Computed properties of CaIr2Al7 (I4/mmm)

This crystal was modelled from CaIr2In7 (I4/mmm; itself a constructed crystal) by replacing In by Al.

Method
The geometry is from r2SCAN (our DFT code, 500 eV cutoff) under symmetry constraints. Values from PBEsol (our DFT code) and the machine-learned potential PET-OMat-S follow a separate relaxation.

Computing times, on virtual CPUs of a shared AMD EPYC server
Method | k-points | One run
r2SCAN (our DFT code) | 8×8×8 | 62 s on 1 CPU
PBEsol (our DFT code) | 8×8×8 | 58 s on 1 CPU
MS-PBEl (VASP) | 8×8×8 | not given
r2SCAN+rVV10+SOC (our DFT code) | 8×8×8 | 61 s on 2 CPUs
PET-OMat-S | n/a | under 1 s on 1 CPU
One run is the wall time to compute the 10-atom cell from scratch, at fixed geometry with those k-points, plus any analysis of its bands, orbitals and charges, which differs between methods.

The density of states is a broadened average over interpolated bands, and can be 20% or more from the value at the Fermi level itself.

Structure
The crystal is tetragonal (I4/mmm). Its primitive cell in POSCAR format:
CaIr2Al7
1.0
0 -4.2445 0
-4.2445 0 0
2.1222 -2.1222 -9.9065
Ca Al Ir
1 7 2
Direct
0 0 0
0.5 0.5 0
0.75 0.75 0.5
0.25 0.25 0.5
0.6087 0.8913 0.7827
0.3913 0.1087 0.2173
0.1087 0.3913 0.7827
0.8913 0.6087 0.2173
0.1722 0.8278 0.6555
0.8278 0.1722 0.3445

Stability
At 0 K, PBEsol finds no imaginary vibration at the zone centre.

Properties
Formation energy (eV/atom): r2SCAN gives −0.579, PBEsol gives −0.511, PET-OMat-S gives −0.519
Volume per atom (Å³): r2SCAN gives 17.85, PBEsol gives 17.69, PET-OMat-S gives 18.23
Bulk modulus (GPa): r2SCAN gives 99, PBEsol gives 99, PET-OMat-S gives 85
Density of states at E_F (states/eV per atom): r2SCAN gives 0.47, PBEsol gives 0.49
Shear modulus (GPa): r2SCAN gives 54, PBEsol gives 51, PET-OMat-S gives 43
Debye temperature from elasticity (K): r2SCAN gives 388, PBEsol gives 378, PET-OMat-S gives 349
Highest phonon at Γ (cm⁻¹): PBEsol gives 367, PET-OMat-S gives 351

It has no band gap in r2SCAN.